Relaxed point defects in Al4GeO8 (C2/m)

Each is one defect in a periodic cell, named by the atoms that it adds and removes. Nearby atoms may have rearranged, and its site needn't be the most stable one. Unless it was free, the lattice is the bulk crystal's, which may come from another functional.

One interstitial N atom (Al32Ge8NO64, charge -2, atomic moments summing to 0.7 μB), loosely relaxed in r2SCAN:
105
Lattice="5.1891 -5.822 -7.5284 -5.1891 -5.822 7.5284 -6.5399 -5.822 -7.5229" pbc="T T T"
Al -0.117 -10.201 -12.325
O -1.928 -10.215 -11.607
O 0.103 -8.732 -11.01
O -3.586 -8.731 -10.375
Al -1.744 -8.731 -10.318
Al -1.775 -11.628 -10.239
O -3.583 -11.594 -9.735
Al 1.325 -8.731 -9.69
Al -4.553 -13.054 -9.609
Al -4.396 -10.039 -9.442
Al -4.396 -7.424 -9.443
O -1.359 -10.166 -9.201
O -1.359 -7.297 -9.201
O -5.411 -16.02 -8.074
O -5.411 -13.086 -8.074
O -5.588 -10.251 -8.121
O -3.766 -8.732 -8.118
O 0.591 -8.731 -8.099
O -5.587 -7.211 -8.121
Ge -6.52 -14.553 -7.496
Ge -0.576 -10.179 -7.483
Ge -0.576 -7.284 -7.483
O -1.719 -11.649 -6.932
N -1.673 -8.732 -6.871
O -1.719 -5.815 -6.933
Al -3.497 -8.731 -6.385
O -5.675 -14.554 -5.858
O -5.602 -8.731 -5.922
O -5.764 -5.822 -5.85
O -5.764 -11.641 -5.849
O 0.251 -10.21 -5.821
O 0.251 -7.253 -5.822
Al -2.542 -11.565 -5.37
Al -2.542 -5.899 -5.37
O -3.604 -10.189 -5.344
O -3.603 -7.275 -5.342
Al 3.242 -7.274 -5.3
Al 3.3 -4.344 -5.3
O -3.473 -13.068 -5.211
O -3.473 -4.397 -5.21
O 2.338 -8.731 -5.067
O 2.374 -5.792 -5.089
Al -5.306 -13.084 -4.797
Al -5.362 -10.217 -4.753
Al -5.362 -7.246 -4.753
Al 0.463 -8.731 -4.716
Al 0.546 -5.804 -4.689
O -7.117 -13.071 -4.079
O -1.322 -11.625 -4.061
O -1.322 -5.838 -4.061
O -7.205 -10.176 -4.032
O -1.208 -8.732 -3.964
O -7.205 -7.287 -4.032
O -5.114 -11.626 -3.456
O -5.167 -8.731 -3.477
O -5.114 -5.837 -3.456
O 0.773 -10.242 -3.383
O 0.773 -7.22 -3.382
O 0.743 -4.351 -3.351
Al -1.142 -10.138 -2.761
Al -1.141 -7.325 -2.761
Al -6.964 -11.658 -2.71
Al -6.993 -8.731 -2.7
Al -1.105 -4.386 -2.724
O -2.966 -13.086 -2.379
O -2.989 -10.174 -2.382
O -2.989 -7.288 -2.382
O -2.966 -4.376 -2.379
O -8.772 -11.69 -2.207
O -8.818 -8.731 -2.24
Al -3.918 -8.731 -2.195
Al -3.882 -11.636 -2.146
Al -9.743 -10.23 -2.081
Al -3.881 -5.827 -2.146
O -0.896 -11.596 -1.631
O -6.575 -10.19 -1.645
O -0.797 -8.732 -1.593
O -6.576 -7.273 -1.645
O -0.895 -5.867 -1.631
O -0.894 -2.909 -1.63
O -4.654 -11.633 -0.563
O -4.669 -8.731 -0.579
O -4.654 -5.83 -0.564
Ge -0.063 -11.619 0.013
Ge -5.781 -10.189 0.045
Ge -5.781 -7.274 0.045
Ge -0.064 -5.844 0.014
Ge -0.079 -2.909 -0.002
O -1.12 -10.175 0.638
O -6.919 -8.732 0.603
O -1.12 -7.288 0.638
O -1.17 -4.344 0.66
O -1.17 -1.475 0.659
O -5.017 -10.185 1.728
O -5.017 -7.278 1.728
Al -7.733 -8.732 2.173
O -2.858 -8.731 2.226
Al -1.888 -7.297 2.228
Al -1.948 -4.367 2.229
O -2.815 -5.849 2.44
Al -4.627 -8.731 2.845
Al -4.644 -5.838 2.84
O -6.512 -8.732 3.481
O -4.446 -7.29 4.177
Al -6.294 -7.254 4.804

One interstitial N atom (Al32Ge8NO64, atomic moments summing to 0.8 μB), loosely relaxed in r2SCAN:
105
Lattice="5.1891 -5.822 -7.5284 -5.1891 -5.822 7.5284 -6.5399 -5.822 -7.5229" pbc="T T T"
Al -0.156 -10.19 -12.305
O -2.015 -10.19 -11.605
O 0.05 -8.731 -10.989
Al -1.814 -11.639 -10.272
Al -1.819 -8.732 -10.294
O -3.664 -8.731 -9.982
O -3.641 -11.638 -9.86
Al -4.579 -13.095 -9.669
Al -4.581 -10.18 -9.683
Al 1.296 -8.731 -9.697
O -1.439 -10.177 -9.201
O -1.441 -7.288 -9.198
O -5.377 -16.013 -8.099
O -5.377 -13.092 -8.1
O -5.389 -10.185 -8.115
O 0.519 -8.729 -8.116
O -5.389 -7.278 -8.115
Ge -6.501 -14.553 -7.513
Ge -6.507 -11.64 -7.519
Ge -0.604 -10.205 -7.549
Ge -6.504 -8.731 -7.519
Ge -0.602 -7.256 -7.548
Ge -6.507 -5.823 -7.519
O -3.052 -8.744 -7.42
O -1.773 -11.643 -6.94
N -1.842 -8.74 -6.883
O -1.773 -5.823 -6.941
O -5.704 -14.553 -5.854
O -5.712 -11.638 -5.853
O 0.141 -10.169 -5.857
O 0.14 -7.294 -5.858
O -5.712 -5.824 -5.853
O -5.721 -8.732 -5.84
Al -2.569 -11.639 -5.365
Al 3.287 -7.276 -5.373
Al -2.569 -5.824 -5.365
Al 3.281 -4.364 -5.379
O -3.512 -13.095 -5.182
Al -2.642 -8.731 -5.229
O 2.349 -8.731 -5.184
O 2.342 -5.822 -5.193
O -3.512 -4.368 -5.183
O -3.532 -10.215 -5.092
O -3.532 -7.247 -5.094
Al -5.345 -13.095 -4.776
Al -5.363 -10.192 -4.761
Al 0.519 -8.732 -4.76
Al -5.363 -7.271 -4.762
Al 0.511 -5.824 -4.773
O -7.204 -13.095 -4.075
O -1.334 -11.633 -4.061
O -7.211 -10.189 -4.059
O -7.21 -7.274 -4.058
O -1.334 -5.829 -4.061
O -1.338 -8.731 -4.011
O 0.727 -10.186 -3.453
O 0.727 -7.276 -3.454
O 0.715 -4.369 -3.46
O -5.157 -11.65 -3.441
O -5.15 -8.731 -3.434
O -5.156 -5.814 -3.443
Al -7.003 -11.647 -2.743
Al -1.133 -10.185 -2.724
Al -7.005 -8.732 -2.735
Al -1.133 -7.277 -2.723
Al -1.13 -4.366 -2.744
O -2.963 -13.092 -2.348
O -8.831 -11.647 -2.331
O -2.967 -10.179 -2.31
O -8.832 -8.731 -2.325
O -2.967 -7.282 -2.31
O -2.964 -4.37 -2.348
Al -9.771 -13.104 -2.155
Al -3.903 -11.638 -2.16
Al -3.903 -5.824 -2.16
Al -9.768 -10.19 -2.14
Al -3.916 -8.731 -2.125
O -0.766 -11.642 -1.661
O -6.635 -10.191 -1.658
O -6.635 -7.273 -1.658
O -0.767 -5.82 -1.66
O -0.771 -2.909 -1.663
O -0.752 -8.731 -1.648
O -4.698 -11.636 -0.584
O -4.723 -8.731 -0.564
O -4.699 -5.826 -0.583
Ge -5.851 -10.184 0.012
Ge -5.851 -7.278 0.013
O -1.09 -10.189 0.589
O -6.977 -8.732 0.59
O -1.09 -7.273 0.59
O -1.094 -4.364 0.59
O -1.094 -1.455 0.59
O -5.053 -10.192 1.674
O -5.053 -7.271 1.675
Al -7.768 -8.731 2.163
Al -1.907 -7.276 2.15
Al -1.903 -4.364 2.155
O -2.851 -8.731 2.307
O -2.847 -5.818 2.336
Al -4.673 -8.731 2.749
Al -4.678 -5.817 2.755
O -6.531 -8.731 3.464
O -4.475 -7.271 4.068
Al -6.319 -7.274 4.784

One interstitial N atom (Al32Ge8NO64, charge +2, atomic moments summing to 0.7 μB), loosely relaxed in r2SCAN:
105
Lattice="5.1891 -5.822 -7.5284 -5.1891 -5.822 7.5284 -6.5399 -5.822 -7.5229" pbc="T T T"
Al -0.207 -10.152 -12.375
O -2.017 -10.22 -11.581
O 0.023 -8.735 -11.017
Al -1.896 -11.64 -10.262
Al -1.803 -8.736 -10.284
O -3.667 -11.642 -9.822
Al 1.298 -8.764 -9.772
O -3.626 -8.735 -9.827
Al -4.599 -13.107 -9.657
Al -4.599 -10.177 -9.656
O -1.358 -10.22 -9.217
O -1.37 -7.283 -9.19
O -5.438 -16.005 -8.114
O -5.437 -13.106 -8.116
O -5.438 -10.177 -8.116
O 0.585 -8.815 -8.141
O -5.465 -7.293 -8.13
Ge -0.468 -7.406 -7.601
Ge -6.544 -11.642 -7.508
Ge -0.669 -10.206 -7.494
N -3.189 -6.152 -7.191
O -2.038 -5.887 -7.067
O -1.806 -11.636 -6.951
O -1.74 -8.721 -6.991
O -5.765 -14.535 -5.875
O -5.723 -11.641 -5.861
O -5.761 -8.743 -5.873
O 0.098 -7.256 -5.886
O -5.77 -5.823 -5.865
O 0.119 -10.177 -5.835
Al -2.6 -11.642 -5.367
Al -2.549 -8.699 -5.408
Al 3.258 -7.268 -5.367
Al 3.263 -4.37 -5.368
O -3.507 -13.126 -5.223
O -3.508 -10.156 -5.219
O 2.325 -8.724 -5.163
O -3.541 -7.265 -5.207
O 2.311 -5.818 -5.174
O -3.552 -4.352 -5.184
Al -5.34 -13.097 -4.804
Al -5.342 -10.185 -4.804
Al 0.503 -8.736 -4.758
Al -5.413 -7.305 -4.836
Al 0.477 -5.819 -4.785
Al -3.08 -5.8 -4.33
O -1.354 -11.641 -4.071
O -1.346 -8.707 -4.075
O -7.222 -13.097 -4.046
O -7.222 -10.184 -4.037
O -7.21 -7.243 -4.05
O -1.34 -5.818 -4.027
O -5.142 -11.637 -3.476
O -5.162 -8.725 -3.486
O 0.713 -7.276 -3.46
O -4.929 -5.828 -3.542
O 0.714 -4.362 -3.461
O 0.709 -10.181 -3.435
Al -6.979 -11.646 -2.771
Al -1.155 -10.191 -2.751
Al -6.999 -8.727 -2.748
Al -1.085 -7.274 -2.733
Al -1.087 -4.365 -2.733
O -2.995 -7.186 -2.482
O -2.999 -4.459 -2.479
O -2.995 -13.108 -2.367
O -2.992 -10.177 -2.366
O -8.81 -11.646 -2.257
O -8.817 -8.728 -2.296
Al -3.91 -11.642 -2.179
Al -3.884 -8.699 -2.245
Al -9.784 -13.106 -2.132
Al -9.78 -10.184 -2.128
Al -3.982 -5.823 -1.98
O -0.826 -11.642 -1.669
O -0.84 -8.724 -1.664
O -6.55 -7.242 -1.687
O -0.852 -2.92 -1.664
O -6.575 -10.188 -1.639
O -0.798 -5.82 -1.648
O -4.715 -11.636 -0.566
O -4.6 -8.636 -0.617
O -4.688 -5.816 -0.439
Ge -5.643 -10.037 -0.073
Ge -0.031 -11.644 -0.013
Ge -0.03 -8.729 -0.007
Ge -5.863 -7.24 0.037
Ge -0.037 -2.915 -0.007
O -6.922 -8.737 0.535
O -1.143 -10.185 0.586
O -1.139 -7.267 0.591
O -1.14 -4.374 0.597
O -1.147 -1.457 0.589
O -5.095 -10.205 1.64
O -5.067 -7.283 1.69
Al -7.745 -8.771 2.115
Al -1.924 -7.276 2.168
Al -1.925 -4.363 2.174
O -2.865 -8.738 2.36
O -2.862 -5.82 2.381
Al -4.687 -8.724 2.773
Al -4.687 -5.82 2.772
O -6.534 -8.754 3.45
O -4.483 -7.282 4.09
Al -6.347 -7.275 4.777

One interstitial P atom (Al32Ge8O64P, charge -3), loosely relaxed in r2SCAN:
105
Lattice="5.1891 -5.822 -7.5284 -5.1891 -5.822 7.5284 -6.5399 -5.822 -7.5229" pbc="T T T"
Al -0.2 -10.123 -12.296
O -2.021 -10.178 -11.625
O -0.06 -8.7 -11.076
Al -1.785 -11.601 -10.326
Al -1.717 -8.699 -10.288
O -3.553 -11.599 -10.212
O -3.579 -8.671 -9.917
Al -4.528 -10.153 -9.634
Al -4.602 -12.861 -9.511
O -1.45 -10.167 -9.181
O -1.473 -7.231 -9.16
O -4.876 -11.302 -8.372
O -5.533 -16.041 -8.084
O -5.565 -13.408 -8.112
O 0.489 -8.67 -8.112
O -5.375 -7.057 -8.117
Ge -5.833 -8.866 -7.757
Ge -6.46 -11.822 -7.558
Ge -0.602 -10.137 -7.542
Ge -0.631 -7.259 -7.524
Ge 5.072 -5.856 -7.492
O -1.75 -11.613 -6.938
O -1.781 -8.712 -6.944
O 3.919 -7.13 -6.922
O -1.772 -5.796 -6.942
O -5.825 -14.558 -5.874
O -5.503 -8.744 -5.864
O -5.695 -11.666 -5.802
O 0.13 -10.149 -5.827
O 0.121 -7.264 -5.83
O -5.761 -5.803 -5.841
Al -2.596 -11.645 -5.404
Al -2.602 -8.712 -5.386
Al -2.6 -5.784 -5.4
Al 3.26 -7.249 -5.338
Al 3.227 -4.366 -5.314
O -3.559 -4.347 -5.281
O -3.541 -13.082 -5.208
O -3.49 -10.19 -5.16
O -3.509 -7.24 -5.188
O 2.273 -5.808 -5.183
O 2.272 -8.654 -4.968
Al -5.361 -7.266 -4.794
Al -5.39 -13.139 -4.742
Al -5.331 -10.195 -4.738
Al 0.462 -8.684 -4.701
Al 0.499 -5.813 -4.736
O -1.366 -11.637 -4.09
O -1.383 -8.718 -4.072
O -7.164 -7.336 -4.098
O -1.353 -5.792 -4.131
O -7.261 -12.996 -4.042
O -7.2 -10.145 -3.914
O -5.173 -5.814 -3.472
O -5.178 -11.618 -3.417
O 0.669 -10.149 -3.403
O -5.147 -8.724 -3.427
O 0.656 -7.232 -3.378
O 0.693 -4.323 -3.425
Al -1.156 -4.389 -2.83
Al -7.015 -11.607 -2.691
Al -1.215 -10.198 -2.732
Al -7.032 -8.68 -2.687
Al -1.182 -7.282 -2.731
O -2.996 -4.347 -2.547
O -3.045 -10.216 -2.36
O -3.029 -7.242 -2.377
O -2.978 -13.094 -2.282
O -8.867 -11.538 -2.304
Al -9.755 -13.054 -2.154
O -8.872 -8.619 -2.224
Al -3.929 -5.746 -2.198
Al -3.957 -11.696 -2.14
Al -3.915 -8.722 -2.145
Al -9.838 -10.081 -2.048
O -1.062 -2.903 -1.753
O -0.845 -11.636 -1.687
O -0.977 -8.77 -1.658
O -6.634 -7.225 -1.655
O -0.853 -5.839 -1.721
O -6.638 -10.143 -1.601
Al -3.025 -2.986 -1.384
O -4.699 -8.697 -0.564
O -4.707 -5.788 -0.603
O -4.709 -11.618 -0.55
O -2.589 -4.054 -0.05
Ge -5.829 -10.156 0.036
Ge -0.155 -8.834 0.024
Ge -5.824 -7.235 0.005
P -1.143 -4.183 0.54
O -1.257 -10.214 0.604
O -6.959 -8.685 0.596
O -1.221 -7.349 0.601
O -5.03 -10.164 1.682
O -5.012 -7.236 1.667
Al -7.811 -8.716 2.153
Al -1.937 -7.244 2.188
O -2.874 -8.708 2.391
O -2.911 -5.817 2.49
Al -2.029 -4.321 2.524
Al -4.693 -8.706 2.769
Al -4.724 -5.79 2.779
O -6.521 -8.693 3.358
O -4.511 -7.263 4.107
Al -6.366 -7.252 4.747

One interstitial P atom (Al32Ge8O64P, charge -1), loosely relaxed in r2SCAN:
105
Lattice="5.1891 -5.822 -7.5284 -5.1891 -5.822 7.5284 -6.5399 -5.822 -7.5229" pbc="T T T"
Al -0.203 -10.201 -12.288
O -2.047 -10.198 -11.616
O 0.022 -8.768 -11.031
Al -1.835 -11.648 -10.252
Al -1.803 -8.755 -10.334
O -3.665 -11.633 -9.863
O -3.631 -8.714 -9.865
Al -4.596 -13.094 -9.689
Al -4.59 -10.166 -9.683
Al 1.224 -8.735 -9.701
O -1.227 -7.333 -9.414
O -1.454 -10.191 -9.21
O -5.389 -16.041 -8.128
O -5.386 -13.106 -8.118
O -5.394 -10.169 -8.115
O 0.469 -8.762 -8.094
O -5.461 -7.29 -8.147
Ge -0.662 -7.335 -7.566
Ge -6.513 -14.565 -7.537
Ge -6.509 -11.643 -7.532
Ge -0.682 -10.214 -7.51
Ge -6.534 -5.832 -7.524
P -2.716 -6.489 -7.352
O -1.79 -11.651 -6.929
O -1.837 -8.933 -6.92
O -5.711 -14.578 -5.89
O -5.702 -11.644 -5.885
O 0.159 -10.2 -5.853
O -5.713 -8.72 -5.862
O 0.138 -7.273 -5.864
O -5.716 -5.848 -5.849
Al -2.608 -11.65 -5.369
Al -2.617 -8.684 -5.359
Al 3.255 -7.28 -5.372
Al 3.257 -4.365 -5.391
O -3.523 -13.132 -5.195
O -3.532 -10.181 -5.16
O 2.328 -8.738 -5.187
Al -2.715 -5.877 -5.196
O 2.328 -5.822 -5.192
O -3.6 -4.368 -4.966
Al -5.346 -13.116 -4.805
Al -5.352 -10.186 -4.784
Al 0.484 -8.733 -4.79
Al 0.489 -5.809 -4.797
O -3.602 -7.361 -4.725
Al -5.414 -7.296 -4.713
O -7.205 -13.104 -4.152
O -1.364 -11.652 -4.065
O -7.213 -10.19 -4.096
O -1.346 -8.729 -4.06
O -7.246 -7.283 -4.062
O -1.344 -5.822 -4.043
O -5.141 -11.618 -3.504
O 0.694 -10.193 -3.459
O 0.711 -7.274 -3.461
O 0.714 -4.352 -3.456
O -5.226 -8.769 -3.409
O -5.216 -5.827 -3.403
Al -6.984 -11.658 -2.805
Al -1.165 -10.195 -2.756
Al -7.022 -8.744 -2.726
Al -1.143 -7.278 -2.733
Al -1.16 -4.358 -2.745
O -8.85 -11.626 -2.503
O -3.024 -13.092 -2.328
O -2.998 -10.183 -2.333
O -8.853 -8.733 -2.339
O -2.991 -4.364 -2.299
Al -9.785 -10.193 -2.179
Al -3.918 -8.709 -2.185
O -2.952 -7.257 -2.22
Al -9.757 -13.076 -2.144
Al -3.97 -11.631 -2.141
Al -3.934 -5.818 -2.139
O -0.814 -11.644 -1.661
O -6.656 -10.201 -1.673
O -0.766 -8.746 -1.672
O -6.66 -7.271 -1.659
O -0.754 -5.813 -1.67
O -0.817 -2.912 -1.664
O -4.773 -11.589 -0.558
O -4.701 -8.682 -0.601
O -4.725 -5.805 -0.57
Ge -5.809 -10.069 -0.005
Ge -5.84 -7.223 0.016
Ge 0 -2.913 -0.004
O -1.107 -10.197 0.581
O -6.932 -8.566 0.596
O -1.101 -7.282 0.553
O -1.105 -4.367 0.582
O -1.126 -1.459 0.594
O -7.279 -10.836 0.786
O -4.996 -10.153 1.662
O -5.001 -7.254 1.676
Al -7.791 -8.808 2.121
Al -1.92 -7.271 2.11
Al -1.918 -4.366 2.145
O -2.845 -8.725 2.338
O -2.851 -5.819 2.301
Al -4.684 -8.712 2.759
Al -4.675 -5.818 2.755
O -6.547 -8.743 3.45
O -4.484 -7.277 4.087
Al -6.363 -7.278 4.78

One interstitial P atom (Al32Ge8O64P, charge +1), loosely relaxed in r2SCAN:
105
Lattice="5.1891 -5.822 -7.5284 -5.1891 -5.822 7.5284 -6.5399 -5.822 -7.5229" pbc="T T T"
Al -0.198 -10.179 -12.315
O -2.042 -10.184 -11.61
O -0.025 -8.689 -10.976
Al -1.869 -8.752 -10.377
Al -1.819 -11.632 -10.265
O -3.673 -8.718 -9.887
O -3.643 -11.62 -9.83
Al -4.599 -10.174 -9.652
Al 1.268 -8.737 -9.749
Al -4.571 -13.081 -9.617
O -1.612 -7.215 -9.313
O -1.427 -10.153 -9.21
O -5.418 -16.003 -8.097
O -5.407 -13.083 -8.077
O -5.422 -10.166 -8.104
O 0.561 -8.777 -8.112
O -5.458 -7.262 -8.131
P -2.275 -7.158 -7.765
Ge -0.71 -10.249 -7.498
Ge -0.105 -7.288 -7.378
O -2.064 -5.512 -6.979
O -1.802 -11.701 -6.935
O -1.97 -9.064 -6.88
O -5.748 -14.549 -5.859
O -5.751 -11.619 -5.863
O -5.728 -8.709 -5.865
O -5.725 -5.815 -5.863
O 0.148 -10.168 -5.848
O 0.29 -7.272 -5.694
Al -2.61 -11.64 -5.369
Al 3.257 -4.353 -5.386
Al -2.622 -8.785 -5.281
Al 3.27 -7.263 -5.339
Al -2.637 -5.75 -5.282
O -3.558 -13.085 -5.181
O -3.497 -7.268 -5.163
O -3.574 -10.223 -5.075
O 2.34 -8.725 -5.139
O 2.336 -5.802 -5.144
O -3.567 -4.304 -5.093
Al -5.388 -13.083 -4.808
Al -5.384 -10.165 -4.793
Al -5.367 -7.263 -4.78
Al 0.532 -8.768 -4.665
Al 0.532 -5.778 -4.665
O -7.254 -13.086 -4.137
O -1.361 -11.629 -4.072
O -7.234 -10.153 -4.093
O -7.218 -7.258 -4.05
O -1.342 -5.815 -4.062
O -1.337 -8.718 -4.044
O -5.213 -11.65 -3.458
O -5.167 -8.711 -3.459
O -5.163 -5.808 -3.458
O 0.701 -10.189 -3.426
O 0.713 -7.264 -3.368
O 0.7 -4.343 -3.436
Al -7.061 -11.575 -2.883
Al -1.164 -10.183 -2.723
Al -7.012 -8.702 -2.745
Al -1.151 -7.268 -2.711
Al -1.165 -4.346 -2.727
O -3.01 -13.084 -2.359
O -8.866 -11.618 -2.36
O -2.994 -4.37 -2.357
O -2.995 -10.161 -2.35
O -8.833 -8.72 -2.301
O -2.991 -7.262 -2.333
Al -9.816 -13.081 -2.155
Al -3.928 -11.613 -2.22
Al -3.935 -8.713 -2.152
Al -9.792 -10.164 -2.12
Al -3.938 -5.814 -2.143
O -0.821 -11.635 -1.659
O -6.615 -10.186 -1.698
O -6.627 -7.263 -1.663
O -0.802 -5.8 -1.658
O -0.823 -2.893 -1.662
O -0.801 -8.73 -1.65
O -4.641 -11.584 -0.581
O -4.721 -8.721 -0.572
O -4.729 -5.814 -0.568
Ge -0.012 -11.635 0.002
Ge -5.88 -10.11 -0.002
Ge -0.002 -8.721 0.003
Ge -5.85 -7.27 0.012
Ge -0.004 -5.805 0
Ge -0.013 -2.891 0
O -1.127 -10.183 0.586
O -6.99 -8.686 0.586
O -1.136 -7.265 0.562
O -1.132 -4.345 0.579
O -1.144 -1.441 0.606
O -5.095 -10.214 1.673
O -5.048 -7.273 1.671
Al -1.965 -7.27 2.106
Al -1.941 -4.356 2.133
Al -7.795 -8.702 2.156
O -2.885 -8.733 2.326
O -2.875 -5.807 2.336
Al -4.708 -8.724 2.751
Al -4.7 -5.818 2.754
O -6.552 -8.722 3.455
O -4.503 -7.266 4.07
Al -6.351 -7.262 4.781

One interstitial P atom (Al32Ge8O64P, charge +3), loosely relaxed in r2SCAN:
105
Lattice="5.1891 -5.822 -7.5284 -5.1891 -5.822 7.5284 -6.5399 -5.822 -7.5229" pbc="T T T"
Al -0.19 -10.19 -12.322
O -2.044 -10.207 -11.594
O -0.021 -8.718 -10.998
Al -1.876 -8.753 -10.373
Al -1.809 -11.648 -10.269
O -3.634 -11.64 -9.863
O -3.657 -8.742 -9.884
Al 1.267 -8.738 -9.81
Al -4.573 -13.101 -9.675
Al -4.588 -10.193 -9.666
O -1.568 -7.28 -9.273
O -1.389 -10.127 -9.168
O -5.388 -16.008 -8.106
O -5.404 -13.101 -8.128
O -5.387 -10.194 -8.107
O 0.553 -8.491 -8.114
O -5.348 -7.279 -8.11
Ge -1.225 -7.282 -7.584
Ge -6.525 -14.558 -7.536
Ge -6.525 -11.644 -7.536
Ge -0.751 -10.302 -7.479
Ge -6.475 -8.731 -7.516
Ge -6.477 -5.828 -7.515
P 1.368 -7.278 -7.3
O -1.845 -11.672 -6.928
O -1.902 -8.781 -6.913
O -1.901 -5.782 -6.913
O 0.209 -7.279 -6.1
O -5.74 -14.562 -5.87
O -5.74 -11.641 -5.869
O 0.111 -10.148 -5.887
O -5.69 -8.74 -5.845
O -5.69 -5.819 -5.844
Al 3.338 -7.279 -5.353
Al 3.273 -4.366 -5.403
Al -2.609 -11.665 -5.334
Al -2.65 -8.758 -5.273
Al -2.649 -5.803 -5.274
O 2.32 -8.72 -5.213
O 2.32 -5.837 -5.212
O -3.554 -13.103 -5.146
O -3.543 -10.22 -5.127
O -3.534 -7.28 -5.149
O -3.542 -4.341 -5.127
Al -5.4 -13.102 -4.828
Al -5.38 -10.191 -4.793
Al -5.368 -7.28 -4.764
Al 0.519 -8.792 -4.681
Al 0.519 -5.766 -4.681
O -7.256 -13.101 -4.114
O -1.346 -11.633 -4.062
O -7.234 -10.175 -4.066
O -1.319 -8.703 -4.098
O -1.319 -5.855 -4.097
O -7.2 -7.28 -4.041
O -5.21 -11.663 -3.47
O 0.716 -10.2 -3.465
O 0.733 -7.279 -3.519
O 0.716 -4.359 -3.464
O -5.163 -8.746 -3.429
O -5.163 -5.812 -3.429
Al -7.065 -11.628 -2.844
Al -1.144 -10.215 -2.71
Al -6.998 -8.735 -2.74
Al -1.164 -7.279 -2.724
Al -1.145 -4.343 -2.71
O -2.975 -13.101 -2.368
O -8.847 -11.639 -2.355
Al -3.921 -11.64 -2.283
O -2.988 -10.189 -2.32
O -8.824 -8.741 -2.335
O -2.989 -7.279 -2.32
O -2.989 -4.368 -2.318
Al -9.784 -13.101 -2.17
Al -9.778 -10.189 -2.138
Al -3.93 -8.732 -2.126
Al -3.93 -5.825 -2.126
O -0.764 -11.66 -1.655
O -0.769 -8.741 -1.691
O -0.769 -5.817 -1.69
O -0.764 -2.898 -1.655
O -6.578 -10.254 -1.64
O -6.635 -7.28 -1.644
O -4.633 -11.882 -0.586
O -4.736 -8.749 -0.549
O -4.737 -5.811 -0.549
Ge -5.936 -10.085 0.049
Ge -5.854 -7.281 0.009
O -1.118 -7.28 0.546
O -1.099 -10.205 0.572
O -7.031 -8.713 0.6
O -1.099 -4.353 0.572
O -1.001 -1.458 0.633
O -5.077 -10.232 1.643
O -5.089 -7.28 1.669
Al -1.95 -7.279 2.093
Al -1.916 -4.369 2.125
Al -7.797 -8.718 2.193
O -2.877 -8.745 2.303
O -2.877 -5.812 2.302
Al -4.683 -8.726 2.753
Al -4.683 -5.833 2.751
O -6.536 -8.748 3.466
O -4.477 -7.279 4.051
Al -6.298 -7.279 4.791

One interstitial P atom (Al32Ge8O64P, charge +5), loosely relaxed in r2SCAN:
105
Lattice="5.1891 -5.822 -7.5284 -5.1891 -5.822 7.5284 -6.5399 -5.822 -7.5229" pbc="T T T"
Al -0.178 -10.183 -12.321
O -2.04 -10.214 -11.541
O 0.023 -8.733 -11.011
Al -1.81 -8.733 -10.291
Al -1.804 -11.548 -10.2
O -3.601 -11.627 -9.801
O -3.614 -8.733 -9.755
Al 1.263 -8.735 -9.731
Al -4.525 -13.102 -9.643
Al -4.576 -10.183 -9.629
O -1.308 -10.139 -9.163
O -1.303 -7.327 -9.162
O -5.386 -16.003 -8.1
O -5.385 -13.106 -8.099
O -5.471 -10.167 -8.07
O -5.47 -7.299 -8.071
O 0.716 -8.74 -7.993
Ge -6.477 -17.389 -7.518
Ge -6.479 -11.721 -7.516
Ge -0.629 -10.172 -7.498
Ge -0.627 -7.296 -7.496
O -1.688 -11.6 -6.922
O -1.67 -8.733 -6.876
O -1.684 -5.864 -6.924
Al 2.061 -7.04 -6.525
O -5.764 -14.555 -5.851
O -5.783 -11.606 -5.841
O 0.344 -10.146 -5.849
O -6.026 -8.731 -5.845
O 0.344 -7.323 -5.848
O -5.782 -5.859 -5.843
Al -2.584 -11.635 -5.371
Al -2.582 -5.83 -5.371
P -7.682 -8.729 -5.271
Al -2.578 -8.733 -5.337
O 2.398 -8.735 -5.336
O 2.249 -5.805 -5.297
Al 3.279 -4.403 -5.346
O -3.54 -13.078 -5.217
O -3.551 -10.172 -5.245
O -3.55 -7.292 -5.247
O -3.538 -4.387 -5.218
Al -5.368 -13.104 -4.792
Al -5.326 -10.226 -4.734
Al -5.324 -7.238 -4.735
Al 0.491 -8.733 -4.566
Al 0.511 -5.771 -4.648
O -7.287 -9.915 -4.198
O -7.288 -7.544 -4.198
O -1.332 -11.603 -4.061
O -1.324 -8.733 -4.063
O -1.331 -5.863 -4.06
O -7.229 -13.073 -4.012
O -5.125 -8.732 -3.484
O -5.201 -5.851 -3.451
O -5.201 -11.615 -3.448
O 0.736 -10.193 -3.394
O 0.737 -7.274 -3.393
O 0.713 -4.364 -3.398
Al -1.187 -4.37 -2.782
Al -6.992 -11.741 -2.669
Al -1.176 -10.203 -2.673
Al -1.176 -7.263 -2.672
Al -6.951 -8.732 -2.643
O -3 -13.1 -2.407
O -3.002 -4.371 -2.402
O -8.788 -11.66 -2.271
O -3.003 -10.199 -2.342
O -3.003 -7.27 -2.343
Al -3.927 -11.657 -2.154
O -8.762 -8.733 -2.248
Al -3.93 -5.814 -2.155
Al -9.764 -13.105 -2.102
Al -9.715 -10.187 -2.116
Al -3.912 -8.734 -2.132
O -6.509 -10.256 -1.659
O -6.512 -7.209 -1.661
O -0.895 -2.911 -1.711
O -0.843 -11.69 -1.592
O -0.81 -8.734 -1.637
O -0.843 -5.777 -1.591
O -4.707 -8.733 -0.542
O -4.403 -11.85 -0.412
O -4.426 -5.638 -0.418
Ge -0.055 -2.911 -0.168
Ge -0.011 -8.732 0.015
Ge -5.838 -10.149 0.079
Ge -5.828 -7.305 0.075
O -1.113 -10.208 0.598
O -6.992 -8.728 0.563
O -1.114 -7.259 0.599
O -1.33 -4.143 0.753
O -1.335 -1.68 0.755
Al -3.121 -4.586 1.02
O -5.074 -10.188 1.716
O -5.074 -7.279 1.718
Al -7.802 -8.731 2.153
Al -1.911 -7.241 2.183
O -2.939 -5.838 2.233
O -2.823 -8.733 2.394
Al -4.648 -8.733 2.779
Al -4.679 -5.874 2.88
O -6.54 -8.734 3.439
O -4.475 -7.281 4.13
Al -6.375 -7.276 4.745
